Relaxed structures from a DFT study of interstitial H in amorphous InGaZnO4 (cooled at 270 K/ps)

They can include metastable forms and reference structures, such as a clean host or a free molecule. Learned potentials proposed many of the starting structures, and made any amorphous part.

A periodic cell (24 Ga, 1 H, 24 In, 96 O and 24 Zn atoms, charge -1), relaxed in r2SCAN:
169
Lattice="13.0541 0 0 0 13.0541 0 0 0 13.0541" pbc="T T T"
O 11.198 4.324 0.203
O 9.779 1.995 0.307
O 4.313 11.824 0.289
In 4.65 6.83 0.381
O 9.958 11.771 0.438
O 7.156 10.319 0.691
O 9.58 8.21 0.815
Zn 3.728 3.434 1.011
Zn 6.696 4.601 0.97
O 13.041 2.361 1.117
O 0.278 12.172 1.062
In 2.502 12.654 1.061
O 4.731 9.2 1.196
O 2.198 10.062 1.154
Ga 11.228 2.759 1.252
Zn 9.474 0.331 1.379
O 8.759 4.836 1.364
In 9.074 10.156 1.42
Ga 0.421 10.164 1.558
O 6.248 6.333 1.678
Zn 12.312 7.008 1.719
O 3.062 1.604 1.769
Zn 6.669 1.701 1.752
Zn 9.371 6.634 1.94
O 5.665 3.318 2.028
O 0.427 5.244 1.959
O 3.081 7.01 1.974
In 5.511 11.059 1.968
Ga 3.172 8.848 2.17
O 12.981 8.617 2.447
O 5.771 0.115 2.511
O 11.044 0.547 2.626
O 8.311 1.19 2.688
In 1.435 2.512 2.696
O 2.864 4.182 2.712
Ga 12.596 12.737 2.705
Ga 2.017 5.817 2.814
O 3.247 12.078 2.918
O 10.974 3.28 3.008
O 11.017 6.349 3.042
Zn 9.132 4.173 3.131
O 10.097 10.141 3.18
Zn 4.118 0.728 3.411
Ga 6.627 6.43 3.44
O 0.121 11.069 3.357
Zn 4.648 3.849 3.626
O 6.867 10.907 3.607
O 8.415 6.058 3.715
O 0.735 0.66 3.775
In 12.375 4.793 3.794
O 3.425 9.1 3.917
O 6.355 8.09 4.14
In 11.977 9.352 4.112
In 9.949 1.495 4.192
Zn 1.815 12.008 4.15
In 7.073 13.013 4.197
O 5.202 5.606 4.337
O 1.051 6.226 4.344
O 3.978 2.27 4.615
O 0.744 3.27 4.579
O 9.066 12.629 4.721
O 9.067 3.308 4.829
Ga 9.531 10.857 4.777
Ga 6.778 9.671 4.979
In 9.959 6.485 5.113
In 4.522 7.649 5.101
Zn 13.013 1.644 5.41
O 6.883 1.811 5.45
O 10.778 8.31 5.402
Zn 2.344 9.677 5.407
O 5.164 12.78 5.354
O 11.436 5.076 5.609
O 0.479 8.997 5.554
O 11.224 10.924 5.64
Ga 1.24 7.274 5.842
O 8.372 9.91 5.841
O 2.425 11.52 5.898
O 11.214 1.403 5.976
In 2.547 3.063 6.029
O 5.287 9.653 6.08
Ga 7.877 3.178 6.194
Ga 5.313 1.324 6.276
O 3.214 5.005 6.34
O 2.884 7.985 6.303
Zn 5.077 4.993 6.35
Zn 4.437 11.431 6.527
Zn 10.825 12.514 6.605
O 6.848 4.548 6.74
O 1.316 1.385 6.849
O 5.485 6.894 6.971
O 9.091 6.922 6.954
Zn 9.739 8.786 7.012
Zn 12.583 10.098 6.969
Zn 1.304 12.498 7.189
O 4.203 2.406 7.266
In 12.466 4.779 7.321
O 9.29 0.316 7.355
O 0.752 6.466 7.409
Ga 10.347 1.834 7.785
O 8.917 3.071 7.802
O 1.25 3.789 7.813
In 7.359 6.374 7.808
O 12.461 12.157 7.754
H 1.126 10.013 7.865
O 6.044 0.6 7.954
In 5.065 8.644 8.046
Zn 2.439 5.442 8.062
O 11.695 3.06 8.349
O 11.893 8.871 8.263
Zn 7.77 12.902 8.286
O 4.599 10.713 8.411
Ga 1.265 2.147 8.637
O 2.544 12.297 8.595
O 9.54 9.89 8.661
O 6.979 8.311 8.857
Zn 12.863 7.338 8.964
In 4.734 1.659 9.147
O 11.821 5.695 9.128
In 2.41 10.15 9.082
O 3.421 8.366 9.208
O 10.619 0.908 9.476
Ga 8.456 3.649 9.5
O 7.514 5.202 9.547
Ga 7.966 9.693 9.531
O 7.271 11.419 9.464
Ga 12.101 12.869 9.467
Ga 11.092 9.754 9.635
O 0.501 0.921 9.829
O 2.756 2.172 9.827
Ga 11.619 4.1 9.95
O 2.855 5.496 9.899
Ga 5.472 11.399 9.867
O 8.009 2.035 10.398
O 0.815 8.124 10.429
O 11.751 11.305 10.42
In 2.476 12.947 10.494
O 4.743 12.986 10.536
O 5.252 3.013 10.618
Zn 2.646 7.277 10.589
O 9.959 3.74 10.732
O 2.392 10.882 11.035
O 12.924 3.639 11.113
In 3.419 3.986 11.141
O 11.074 8.566 11.078
In 10.012 1.605 11.327
Zn 7.264 6.08 11.263
O 8.343 9.214 11.328
O 5.454 10.177 11.289
Ga 6.736 2.654 11.62
O 9.191 6.258 11.801
O 11.848 0.678 11.936
Ga 12.796 8.355 11.874
Ga 9.603 7.993 12.023
In 0.547 1.9 12.102
O 6.273 7.444 12.149
O 7.527 4.201 12.248
O 2.086 0.575 12.347
O 3.24 7.856 12.295
Ga 6.708 9.229 12.292
Zn 5.282 0.057 12.412
In 3.591 9.904 12.412
In 11.825 11.751 12.526
Ga 9.453 4.618 12.643
O 1.996 3.616 12.678
O 4.533 4.767 12.838
O 6.501 1.361 12.874
In 0.212 4.825 12.888
O 12.706 6.84 12.885
O 12.612 9.855 12.962

A periodic cell (24 Ga, 1 H, 24 In, 96 O and 24 Zn atoms, charge -1), relaxed in HSE06:
169
Lattice="13.0541 0 0 0 13.0541 0 0 0 13.0541" pbc="T T T"
O 11.19 4.33 0.209
O 9.815 1.996 0.311
O 4.307 11.839 0.301
In 4.642 6.828 0.367
O 9.983 11.768 0.438
O 7.176 10.321 0.698
O 9.583 8.215 0.816
Zn 3.697 3.452 0.964
Zn 6.692 4.609 0.978
O 0.275 12.175 1.071
In 2.493 12.665 1.052
O 0.012 2.386 1.154
O 4.738 9.238 1.2
O 2.194 10.062 1.158
Ga 11.251 2.775 1.262
Zn 9.502 0.341 1.377
O 8.747 4.85 1.367
In 9.097 10.159 1.398
Ga 0.418 10.176 1.553
O 3.042 1.618 1.694
O 6.214 6.333 1.686
Zn 12.282 7.019 1.716
Zn 6.661 1.705 1.752
O 0.387 5.289 1.939
O 3.065 7.042 1.946
O 5.654 3.325 2.022
Zn 9.35 6.647 1.953
In 5.531 11.076 1.951
Ga 3.19 8.869 2.169
O 12.906 8.652 2.428
O 5.76 0.122 2.531
O 2.827 4.235 2.619
O 11.046 0.543 2.651
O 8.303 1.172 2.683
Ga 12.605 12.748 2.709
In 1.5 2.509 2.757
Ga 1.982 5.855 2.765
O 3.222 12.118 2.909
O 10.966 3.286 3.009
Zn 9.152 4.198 3.137
O 10.993 6.334 3.05
O 10.065 10.16 3.177
Zn 4.1 0.769 3.362
Ga 6.612 6.438 3.441
O 0.116 11.077 3.357
Zn 4.577 3.891 3.574
O 6.84 10.917 3.606
O 8.398 6.07 3.726
O 0.733 0.666 3.783
In 12.373 4.791 3.786
O 3.422 9.105 3.917
O 6.341 8.096 4.136
In 11.95 9.379 4.106
In 9.935 1.494 4.185
Zn 1.81 12.019 4.152
In 7.072 13.012 4.188
O 5.181 5.62 4.334
O 1.042 6.229 4.315
O 3.737 2.326 4.444
O 0.713 3.288 4.567
O 9.048 12.644 4.733
O 9.058 3.294 4.82
Ga 9.511 10.875 4.772
Ga 6.758 9.678 4.966
In 9.966 6.498 5.104
In 4.521 7.668 5.103
Zn 13.007 1.669 5.404
O 10.746 8.333 5.384
Zn 2.312 9.647 5.401
O 5.251 12.737 5.435
O 6.897 1.799 5.479
O 0.45 8.981 5.545
O 11.444 5.103 5.602
O 11.205 10.927 5.625
Ga 1.212 7.257 5.821
O 8.345 9.931 5.827
O 2.423 11.493 5.89
O 11.205 1.409 5.967
In 2.58 2.99 6.058
O 5.28 9.624 6.084
Ga 7.889 3.183 6.197
Zn 5.098 5.016 6.326
O 2.862 7.94 6.266
O 3.247 4.906 6.389
Ga 5.488 1.179 6.452
Zn 4.405 11.38 6.51
Zn 10.863 12.531 6.583
O 6.86 4.546 6.742
O 1.302 1.377 6.851
O 9.064 6.921 6.925
O 5.502 6.902 6.966
Zn 9.668 8.793 6.98
Zn 12.558 10.086 6.957
O 4.224 2.233 7.237
Zn 1.333 12.492 7.206
In 12.458 4.769 7.312
O 9.334 0.287 7.394
O 0.743 6.445 7.387
O 12.478 12.141 7.75
Ga 10.348 1.83 7.791
O 8.912 3.053 7.81
O 1.226 3.769 7.816
In 7.363 6.356 7.808
H 1.183 10.024 7.852
O 6.163 0.624 8.118
Zn 2.417 5.417 8.056
In 5.097 8.636 8.055
O 11.681 3.066 8.342
O 11.94 8.892 8.295
O 4.643 10.702 8.418
Zn 7.877 12.866 8.411
Ga 1.254 2.136 8.639
O 2.596 12.304 8.594
O 9.54 9.848 8.67
O 6.991 8.291 8.866
Zn 12.873 7.327 8.958
O 11.83 5.682 9.114
In 2.454 10.157 9.069
In 4.712 1.645 9.184
O 3.441 8.372 9.181
O 10.636 0.921 9.496
Ga 8.467 3.642 9.508
O 7.524 5.195 9.542
O 7.294 11.387 9.525
Ga 12.097 12.86 9.453
Ga 7.978 9.66 9.558
Ga 11.094 9.75 9.64
O 0.507 0.891 9.805
O 2.75 2.18 9.819
Ga 11.624 4.098 9.943
O 2.876 5.505 9.885
Ga 5.487 11.395 9.885
O 8.038 2.042 10.429
O 0.819 8.086 10.441
O 11.722 11.316 10.418
In 2.453 12.932 10.488
O 4.727 12.971 10.542
O 5.246 3.001 10.631
Zn 2.667 7.292 10.576
O 9.968 3.748 10.728
O 2.413 10.872 11.016
O 12.89 3.62 11.136
In 3.418 4.003 11.12
O 11.076 8.574 11.088
In 10.055 1.633 11.339
Zn 7.27 6.077 11.264
O 8.342 9.195 11.347
O 5.458 10.184 11.314
Ga 6.744 2.654 11.623
O 9.193 6.258 11.806
Ga 12.802 8.356 11.871
O 11.873 0.687 11.952
Ga 9.613 7.986 12.03
In 0.555 1.916 12.151
O 6.28 7.443 12.165
O 2.052 0.548 12.328
O 7.527 4.2 12.255
O 3.275 7.881 12.278
Ga 6.706 9.226 12.31
Zn 5.272 0.065 12.406
In 3.593 9.921 12.421
In 11.836 11.76 12.518
O 1.979 3.643 12.634
Ga 9.448 4.627 12.656
O 4.516 4.786 12.806
O 6.494 1.365 12.874
In 0.193 4.837 12.884
O 12.687 6.844 12.876
O 12.645 9.876 12.934

A periodic cell (24 Ga, 1 H, 24 In, 96 O and 24 Zn atoms, charge -1), relaxed in r2SCAN:
169
Lattice="13.0541 0 0 0 13.0541 0 0 0 13.0541" pbc="T T T"
O 4.289 11.851 0.167
O 9.863 1.907 0.309
O 11.01 4.274 0.443
In 4.613 7.018 0.514
O 10.051 11.708 0.508
O 7.155 10.259 0.657
O 9.747 8.215 0.757
O 0.265 12.291 0.944
In 2.377 12.496 0.87
O 0.022 2.495 1.003
O 2.038 10.129 1.006
Zn 3.82 3.372 1.091
Zn 6.529 4.694 1.174
Zn 9.512 0.279 1.341
O 4.57 9.232 1.253
In 9.076 10.099 1.357
O 2.99 1.546 1.545
Ga 11.246 2.587 1.458
O 8.577 5.082 1.537
Zn 12.21 6.876 1.467
Ga 0.267 10.038 1.497
Zn 6.677 1.748 1.719
O 6.174 6.498 1.788
In 5.462 11.1 1.783
O 0.331 5.286 1.906
O 2.979 7.137 2.029
Zn 9.174 6.934 2.099
O 5.59 3.285 2.173
Ga 2.962 8.97 2.185
O 13.018 8.406 2.303
O 5.816 0.11 2.447
O 11.111 0.757 2.503
O 8.312 1.148 2.604
O 2.808 4.194 2.624
Ga 12.612 12.768 2.646
Ga 1.939 5.823 2.732
O 3.406 12.034 2.728
In 1.543 2.428 2.905
Zn 4.128 0.802 3.048
O 11.003 6.555 3.032
O 12.639 10.934 3.048
O 10.732 3.297 3.119
Zn 9.145 4.447 3.185
O 9.873 9.739 3.208
H 3.005 11.275 3.253
O 6.647 10.734 3.486
Ga 6.465 6.59 3.578
O 0.697 0.621 3.732
O 2.614 9.85 3.713
Zn 4.412 3.74 3.807
In 12.274 4.886 3.82
O 8.292 6.735 3.808
In 11.572 8.541 3.801
In 7.229 12.769 3.944
In 9.805 1.53 4.2
O 3.467 2.045 4.341
O 5.282 5.354 4.329
O 1.068 6.152 4.307
O 0.358 3.279 4.41
Zn 0.849 10.508 4.438
O 9.215 12.449 4.494
O 5.78 7.987 4.57
Ga 9.512 10.632 4.788
O 9.187 4.415 5.048
Ga 6.409 9.664 4.971
Zn 12.923 1.653 5.32
O 0.117 8.81 5.277
O 7.982 2.003 5.388
In 9.683 6.4 5.498
O 10.472 8.351 5.597
Zn 3.177 9.929 5.596
O 11.635 5.541 5.689
Ga 1.224 7.35 5.678
O 8.075 9.917 5.745
In 4.464 6.702 5.756
O 11.03 10.931 5.802
O 1.818 11.413 5.789
O 6.427 12.745 5.804
In 3.111 0.476 5.918
O 11.047 1.485 5.93
O 2.897 8.026 5.865
Ga 8.019 3.666 6.224
O 5.035 10.093 6.166
O 3.604 4.924 6.508
Zn 11.846 9.396 6.631
Zn 10.528 12.545 6.644
O 1.184 1.128 6.683
Zn 5.147 3.962 6.714
O 6.823 4.952 6.657
Ga 7.244 0.945 6.851
Zn 5.039 11.993 6.896
Zn 8.908 8.854 7.118
Zn 0.65 12.208 7.105
In 12.675 4.736 7.218
O 5.971 2.392 7.265
O 0.957 6.5 7.323
O 8.946 6.955 7.348
O 9.052 0.506 7.487
O 5.246 7.165 7.62
Ga 10.322 1.956 7.728
O 8.94 3.285 7.838
O 12.018 12.616 7.894
Zn 2.525 5.275 8.018
O 1.252 3.784 8.081
In 7.11 6.505 8.071
In 5.024 9.126 8.215
Ga 1.422 2.009 8.316
O 11.666 3.11 8.272
O 12.597 9.203 8.4
O 6.587 0.229 8.525
O 9.725 9.911 8.634
O 4.864 11.143 8.623
O 1.73 11.723 8.598
O 7.133 8.829 8.664
O 3.125 1.468 8.829
Zn 0.025 7.277 8.894
O 11.991 5.73 9.039
O 3.17 8.678 9.021
In 5.177 1.662 9.078
Zn 8.412 0.275 9.413
In 1.578 9.9 9.428
Ga 8.375 3.742 9.532
O 10.386 1.018 9.634
Ga 11.281 9.815 9.564
Ga 12.086 0.049 9.667
O 7.304 5.219 9.696
Ga 8.205 9.911 9.681
O 0.651 1.089 9.771
Ga 11.57 4.186 9.825
O 3.024 5.609 9.826
Ga 5.887 11.707 10.026
In 2.652 12.792 10.105
O 7.75 11.616 10.183
O 7.765 2.155 10.326
Zn 2.918 7.394 10.425
O 11.85 11.335 10.415
O 0.891 8.123 10.467
O 4.797 0.053 10.561
O 5.092 3.069 10.646
O 9.886 3.901 10.627
O 11.127 8.487 10.9
O 2.248 10.938 11.143
O 5.533 10.178 11.195
O 12.393 3.342 11.251
In 3.552 4.321 11.267
Zn 7.22 6.053 11.437
O 8.43 9.12 11.356
In 10.543 2.033 11.461
O 12.087 0.569 11.714
Ga 6.626 2.75 11.665
Ga 12.753 8.237 11.846
O 9.155 6.235 11.873
In 0.788 1.833 11.951
Ga 9.716 7.932 11.974
O 2.468 0.608 12.074
O 6.231 7.472 12.186
O 3.312 7.907 12.194
Ga 6.75 9.232 12.211
O 1.886 3.663 12.317
In 3.642 9.964 12.297
Zn 4.615 0.539 12.425
O 7.469 4.211 12.442
In 11.849 11.712 12.491
O 12.549 6.631 12.657
O 6.13 1.558 12.924
Ga 9.334 4.71 12.897
O 12.479 9.744 12.916
In 0.029 4.555 12.968
O 4.516 4.876 13.032

A periodic cell (24 Ga, 1 H, 24 In, 96 O and 24 Zn atoms, charge -1), relaxed in HSE06:
169
Lattice="13.0541 0 0 0 13.0541 0 0 0 13.0541" pbc="T T T"
O 4.287 11.851 0.183
O 9.88 1.902 0.299
O 10.999 4.275 0.441
In 4.605 7.007 0.508
O 10.063 11.7 0.499
O 9.744 8.219 0.75
O 7.173 10.251 0.685
O 0.274 12.291 0.934
In 2.377 12.502 0.867
O 0.013 2.501 0.981
O 2.04 10.121 1.005
Zn 3.836 3.375 1.104
Zn 6.536 4.695 1.179
Zn 9.528 0.281 1.333
O 4.572 9.238 1.253
In 9.102 10.099 1.347
O 2.984 1.553 1.546
Ga 11.249 2.584 1.455
O 8.575 5.093 1.537
Zn 12.227 6.869 1.465
Ga 0.272 10.044 1.49
Zn 6.673 1.723 1.716
O 6.129 6.476 1.804
In 5.464 11.095 1.784
O 0.332 5.278 1.9
O 2.965 7.14 2.014
Zn 9.173 6.941 2.105
O 5.603 3.279 2.17
Ga 2.967 8.97 2.181
O 12.992 8.42 2.293
O 5.815 0.094 2.456
O 11.118 0.747 2.5
O 8.312 1.123 2.606
O 2.811 4.199 2.625
Ga 12.626 12.772 2.634
Ga 1.936 5.821 2.722
O 3.384 12.036 2.717
In 1.569 2.427 2.924
Zn 4.12 0.79 3.043
O 11.007 6.543 3.029
O 12.664 10.947 3.036
O 10.732 3.273 3.12
Zn 9.18 4.439 3.167
O 9.888 9.748 3.197
H 3 11.276 3.241
O 6.613 10.735 3.496
Ga 6.458 6.595 3.584
O 0.696 0.635 3.717
O 2.625 9.849 3.706
Zn 4.425 3.749 3.795
In 12.285 4.887 3.826
O 8.278 6.776 3.802
In 11.567 8.53 3.79
In 7.228 12.745 3.942
In 9.805 1.493 4.194
O 3.475 2.047 4.337
O 1.065 6.15 4.294
O 0.358 3.278 4.386
O 5.301 5.35 4.361
Zn 0.856 10.489 4.436
O 9.206 12.428 4.48
O 5.756 7.987 4.562
Ga 9.512 10.615 4.787
O 9.171 4.463 5.029
Ga 6.394 9.652 4.968
Zn 12.929 1.657 5.316
O 0.107 8.79 5.261
O 8.006 2.018 5.396
In 9.679 6.424 5.483
O 10.471 8.352 5.569
Zn 3.174 9.92 5.596
O 11.624 5.522 5.686
Ga 1.218 7.341 5.671
O 8.066 9.901 5.726
In 4.459 6.703 5.761
O 11.004 10.923 5.823
O 1.8 11.372 5.813
O 6.439 12.768 5.795
In 3.138 0.508 5.94
O 11.043 1.48 5.919
O 2.89 8.01 5.854
Ga 8.056 3.678 6.216
O 5.034 10.091 6.17
O 3.622 4.941 6.537
Zn 11.843 9.381 6.619
O 1.197 1.135 6.684
Zn 5.167 3.979 6.733
O 6.848 4.932 6.684
Zn 10.532 12.544 6.66
Ga 7.239 0.966 6.849
Zn 5.075 11.99 6.907
Zn 8.867 8.875 7.147
Zn 0.673 12.219 7.125
In 12.652 4.753 7.232
O 5.932 2.374 7.266
O 0.938 6.501 7.316
O 8.934 6.972 7.323
O 9.05 0.516 7.493
O 5.291 7.184 7.589
Ga 10.319 1.955 7.725
O 8.941 3.284 7.839
O 12.025 12.642 7.897
Zn 2.502 5.265 8.022
O 1.229 3.778 8.059
In 7.125 6.493 8.063
In 5.044 9.122 8.205
Ga 1.417 2.011 8.32
O 11.646 3.126 8.266
O 12.585 9.205 8.398
O 6.577 0.235 8.515
O 4.895 11.12 8.63
O 1.705 11.724 8.647
O 7.145 8.841 8.675
O 9.72 9.913 8.659
O 3.113 1.473 8.86
Zn 0.011 7.289 8.89
O 11.989 5.729 9.05
O 3.195 8.673 9.018
In 5.165 1.652 9.079
Zn 8.394 0.286 9.412
In 1.62 9.894 9.44
Ga 8.371 3.742 9.529
O 10.382 1.027 9.646
Ga 11.286 9.82 9.567
Ga 12.079 0.055 9.669
O 7.317 5.231 9.692
Ga 8.204 9.921 9.703
O 0.637 1.104 9.774
Ga 11.553 4.185 9.823
O 3.034 5.6 9.829
Ga 5.877 11.689 10.048
In 2.639 12.802 10.125
O 7.737 11.624 10.189
O 7.736 2.17 10.313
Zn 2.928 7.387 10.422
O 11.83 11.344 10.418
O 0.894 8.138 10.461
O 4.786 0.04 10.556
O 5.074 3.06 10.646
O 9.876 3.892 10.626
O 11.131 8.492 10.908
O 2.292 10.93 11.141
O 12.371 3.343 11.249
O 5.545 10.183 11.237
In 3.534 4.306 11.262
Zn 7.229 6.059 11.436
O 8.427 9.123 11.37
In 10.559 2.038 11.461
O 12.089 0.566 11.714
Ga 6.613 2.76 11.659
Ga 12.76 8.238 11.843
In 0.776 1.835 11.949
O 9.162 6.24 11.872
Ga 9.718 7.936 11.971
O 2.445 0.604 12.081
O 6.244 7.471 12.215
O 3.339 7.913 12.186
Ga 6.757 9.228 12.241
O 1.852 3.667 12.271
In 3.653 9.961 12.314
Zn 4.634 0.517 12.42
O 7.466 4.212 12.443
In 11.854 11.714 12.486
O 12.575 6.632 12.653
O 6.129 1.566 12.916
Ga 9.329 4.72 12.898
O 12.499 9.755 12.903
In 0.017 4.548 12.965
O 4.486 4.874 13.017

A periodic cell (24 Ga, 24 In, 96 O and 24 Zn atoms), relaxed in r2SCAN:
168
Lattice="13.0541 0 0 0 13.0541 0 0 0 13.0541" pbc="T T T"
O 9.889 1.909 0.266
O 4.229 11.927 0.272
O 10.982 4.312 0.409
O 10.106 11.76 0.439
In 4.601 7.05 0.472
O 9.793 8.221 0.721
O 7.233 10.25 0.677
O 0.238 12.329 0.946
O 0.001 2.564 0.974
In 2.351 12.603 0.994
Zn 3.854 3.519 1.051
O 2.071 10.213 1.051
Zn 6.545 4.733 1.164
O 4.617 9.283 1.219
Zn 9.522 0.297 1.311
In 9.186 10.132 1.288
O 2.968 1.769 1.378
Ga 11.226 2.64 1.424
Zn 12.166 6.942 1.444
O 8.573 5.135 1.494
Ga 0.286 10.098 1.474
Zn 6.731 1.793 1.642
In 5.559 11.112 1.723
O 6.164 6.535 1.754
O 0.321 5.352 1.877
O 2.982 7.201 1.954
Zn 9.155 6.986 2.081
O 5.6 3.306 2.152
Ga 3.03 9.03 2.176
O 5.851 0.11 2.338
O 12.995 8.468 2.268
O 11.089 0.77 2.509
O 8.314 1.168 2.564
O 2.809 4.315 2.583
Ga 12.576 12.783 2.641
Zn 4.235 1.025 2.749
In 1.45 2.627 2.685
Ga 1.926 5.937 2.699
O 10.989 6.633 3.042
O 3.075 12.472 2.975
O 10.727 3.326 3.089
Zn 9.163 4.488 3.127
O 12.704 10.974 3.075
O 9.903 9.844 3.182
Ga 6.445 6.643 3.545
O 6.623 10.795 3.507
O 0.613 0.779 3.692
Zn 4.357 3.806 3.805
In 12.279 5.005 3.811
O 8.266 6.849 3.78
In 11.598 8.642 3.796
O 2.689 9.677 3.774
In 7.159 12.833 3.934
In 9.775 1.581 4.161
O 3.454 2.072 4.203
O 0.377 3.389 4.322
O 5.251 5.415 4.279
O 1.079 6.277 4.284
Zn 1.019 10.443 4.337
O 5.743 8.038 4.54
O 9.124 12.531 4.548
In 2.417 0.302 4.794
Ga 9.497 10.717 4.761
O 9.201 4.507 4.985
Ga 6.439 9.669 4.95
Zn 12.845 1.876 5.321
O 7.952 2.121 5.314
O 0.153 8.899 5.286
In 9.696 6.484 5.444
Zn 3.345 9.947 5.539
O 10.49 8.434 5.576
O 11.633 5.592 5.689
In 4.458 6.728 5.742
Ga 1.26 7.435 5.695
O 1.932 11.51 5.694
O 6.128 13.037 5.694
O 8.078 10 5.751
O 11.014 11.018 5.767
O 11.014 1.579 5.901
O 2.929 8.091 6.013
Ga 8.03 3.783 6.166
O 5.141 10.159 6.217
O 1.222 1.12 6.479
O 3.609 4.939 6.468
O 6.826 5.064 6.574
Zn 11.867 9.511 6.604
Zn 10.533 12.634 6.616
Ga 7.196 1.105 6.747
Zn 5.17 4.039 6.761
Zn 8.975 8.918 7.083
Zn 5.574 11.893 7.121
Zn 0.73 12.278 7.084
In 12.67 4.773 7.22
O 0.946 6.529 7.307
O 8.968 7.025 7.308
O 9.009 0.592 7.417
O 6.071 2.542 7.372
O 5.25 7.162 7.607
Ga 10.284 2.031 7.698
O 8.933 3.376 7.781
O 12.058 12.653 7.821
O 1.283 3.746 7.934
Zn 2.508 5.293 7.966
In 7.139 6.568 8.044
Ga 1.571 1.975 8.125
In 4.985 9.092 8.236
O 6.562 0.184 8.329
O 11.634 3.163 8.252
O 12.586 9.243 8.373
O 1.798 11.706 8.525
O 9.704 9.977 8.627
O 3.216 1.401 8.729
O 7.103 8.832 8.699
O 4.894 11.099 8.726
Zn 0.011 7.313 8.87
O 11.986 5.761 9.038
O 3.145 8.684 9.039
In 5.247 1.659 9.092
Zn 8.372 0.252 9.307
In 1.562 9.919 9.411
Ga 8.299 3.742 9.47
Ga 11.276 9.866 9.536
Ga 12.119 0.105 9.587
O 10.371 1.028 9.578
O 0.715 1.127 9.629
O 7.259 5.237 9.646
Ga 8.187 9.927 9.678
Ga 11.491 4.229 9.8
O 2.965 5.648 9.779
In 2.671 12.807 10.054
O 7.598 2.151 10.187
Ga 5.836 11.636 10.198
O 7.703 11.642 10.157
Zn 2.874 7.413 10.442
O 0.866 8.151 10.449
O 11.889 11.385 10.352
O 4.834 0.076 10.581
O 9.807 3.873 10.593
O 5.02 3.07 10.651
O 11.116 8.548 10.878
O 2.241 10.975 11.105
O 12.343 3.378 11.21
In 3.524 4.376 11.215
In 10.564 2.031 11.414
Zn 7.198 6.058 11.387
O 8.426 9.154 11.361
O 5.508 10.205 11.363
O 12.157 0.618 11.616
Ga 6.579 2.772 11.633
In 0.833 1.909 11.792
O 9.14 6.254 11.807
Ga 12.737 8.282 11.826
Ga 9.717 7.943 11.934
O 2.449 0.617 12.04
O 1.823 3.753 12.224
O 6.229 7.472 12.159
O 3.282 7.966 12.191
Ga 6.768 9.209 12.26
Zn 4.522 0.615 12.436
O 7.457 4.213 12.409
In 3.567 10.029 12.351
In 11.911 11.771 12.424
O 12.486 6.682 12.633
Ga 9.313 4.736 12.841
O 6.119 1.564 12.884
In 13.042 4.618 12.918
O 12.52 9.805 12.882
O 4.521 4.944 12.956
